Relaxed surfaces of Ir3W (P63/mmc)

Miller indices refer to the conventional cell with roughly a = 5.5 Å, c = 4.4 Å. A slab's termination, or an adsorbate's site, needn't be the most stable one. Unless it was free, the lattice is the bulk crystal's, which may come from another functional.

A (0001) slab (18 Ir and 6 W atoms), relaxed in r2SCAN:
24
Lattice="5.5079 0 0 -2.754 4.77 0 0 0 25.7332" pbc="T T F"
Ir 0 1.646 7.41
Ir -1.328 3.947 7.41
Ir 1.328 3.947 7.41
W 2.754 1.59 7.473
W 0 3.18 9.514
Ir 1.359 0.784 9.571
Ir 4.149 0.784 9.571
Ir 2.754 3.201 9.571
Ir 0 1.587 11.772
W 2.754 1.59 11.753
Ir -1.38 3.977 11.772
Ir 1.38 3.977 11.772
Ir 1.374 0.793 13.962
Ir 4.134 0.793 13.962
W 0 3.18 13.98
Ir 2.754 3.183 13.962
Ir 0 1.569 16.162
W 2.754 1.59 16.22
Ir -1.395 3.986 16.162
Ir 1.395 3.986 16.162
Ir 1.426 0.823 18.323
Ir 4.082 0.823 18.323
Ir 2.754 3.124 18.323
W 0 3.18 18.26

A (10-10) slab (18 Ir and 6 W atoms), relaxed in r2SCAN:
24
Lattice="4.3973 0 0 0 5.5079 0 0 0 27.463" pbc="T T F"
Ir 3.298 1.354 7.486
Ir 3.298 4.154 7.486
Ir 1.099 0 8.1
W 1.099 2.754 8.182
W 3.298 0 9.686
Ir 3.298 2.754 9.827
Ir 1.099 1.37 10.547
Ir 1.099 4.138 10.547
Ir 3.298 1.372 12.148
Ir 3.298 4.136 12.148
Ir 1.099 2.754 12.916
W 1.099 0 12.959
Ir 3.298 0 14.547
W 3.298 2.754 14.504
Ir 1.099 1.382 15.315
Ir 1.099 4.126 15.315
Ir 3.298 1.384 16.916
Ir 3.298 4.124 16.916
Ir 1.099 0 17.636
W 1.099 2.754 17.777
W 3.298 0 19.281
Ir 3.298 2.754 19.362
Ir 1.099 1.4 19.977
Ir 1.099 4.108 19.977

A (20-21) slab (30 Ir and 10 W atoms), relaxed in r2SCAN:
40
Lattice="5.5079 0 0 2.754 10.0049 0 0 0 23.4805" pbc="T T F"
W 2.754 0.225 7.493
Ir 5.508 0.184 7.463
Ir 4.131 5.257 7.473
Ir 6.885 5.257 7.473
Ir 1.364 2.48 7.738
Ir 4.144 2.48 7.738
W 2.754 7.486 7.75
Ir 5.508 7.55 7.767
W 2.754 4.069 9.352
Ir 5.508 4.092 9.482
Ir 4.133 9.07 9.476
Ir 6.883 9.07 9.476
W 5.508 1.405 9.745
Ir 2.754 1.356 9.828
Ir 4.147 6.406 9.837
Ir 6.869 6.406 9.837
Ir 1.374 2.936 11.555
Ir 4.134 2.936 11.555
Ir 5.508 7.926 11.578
W 2.754 7.954 11.568
Ir 1.374 0.247 11.926
Ir 4.134 0.247 11.926
W 5.508 5.233 11.912
Ir 2.754 5.261 11.903
Ir 4.115 6.781 13.644
Ir 6.901 6.781 13.644
Ir 2.754 1.826 13.652
W 5.508 1.777 13.735
Ir 1.379 4.117 14.005
Ir 4.129 4.117 14.005
Ir 2.754 9.096 13.998
W 5.508 9.118 14.129
Ir 1.364 0.703 15.742
Ir 4.144 0.703 15.742
Ir 2.754 5.637 15.714
W 5.508 5.701 15.73
W 2.754 2.957 15.988
Ir 5.508 2.998 16.017
Ir 4.131 7.93 16.008
Ir 6.885 7.93 16.008

A (10-13) slab (48 Ir and 16 W atoms), relaxed in r2SCAN:
64
Lattice="5.5079 0 0 2.754 14.9704 0 0 0 25.717" pbc="T T F"
Ir 2.754 13.642 7.475
W 5.508 13.661 7.582
Ir 1.357 4.629 7.934
Ir 4.151 4.629 7.934
Ir 4.081 11.487 8.132
Ir 6.935 11.487 8.132
Ir 5.508 2.515 8.564
W 2.754 2.592 8.629
W 2.754 9.223 8.891
Ir 5.508 9.204 8.853
Ir 1.371 0.243 9.137
Ir 4.137 0.243 9.137
Ir 1.372 6.998 9.458
Ir 4.136 6.998 9.458
W 2.754 12.898 9.906
Ir 5.508 12.874 9.96
W 5.508 4.677 10.11
Ir 2.754 4.723 10.153
Ir 4.148 10.628 10.678
Ir 6.868 10.627 10.678
Ir 1.373 2.345 10.881
Ir 4.135 2.345 10.881
Ir 2.754 8.302 11.346
W 5.508 8.319 11.297
W 2.754 0.1 11.525
Ir 5.508 0.108 11.589
Ir 1.383 6.06 12.045
Ir 4.125 6.06 12.045
Ir 4.13 12.787 12.283
Ir 6.886 12.787 12.283
W 2.754 3.791 12.724
Ir 5.508 3.795 12.725
W 2.754 10.494 12.993
Ir 5.508 10.491 12.992
Ir 1.378 1.499 13.434
Ir 4.13 1.499 13.434
Ir 4.125 8.226 13.672
Ir 6.891 8.226 13.672
Ir 5.508 14.178 14.128
W 2.754 14.186 14.192
Ir 2.754 5.984 14.371
W 5.508 5.967 14.42
Ir 4.134 11.941 14.836
Ir 6.881 11.941 14.836
Ir 1.36 3.658 15.039
Ir 4.148 3.658 15.039
Ir 2.754 9.563 15.564
W 5.508 9.609 15.607
W 2.754 1.388 15.811
Ir 5.508 1.412 15.757
Ir 1.372 7.287 16.259
Ir 4.136 7.287 16.259
Ir 4.137 14.042 16.58
Ir 6.879 14.042 16.58
W 2.754 5.063 16.826
Ir 5.508 5.082 16.864
W 2.754 11.693 17.088
Ir 5.508 11.771 17.153
Ir 1.427 2.798 17.585
Ir 4.081 2.798 17.585
Ir 4.151 9.657 17.783
Ir 6.865 9.657 17.783
W 5.508 0.625 18.135
Ir 2.754 0.644 18.242
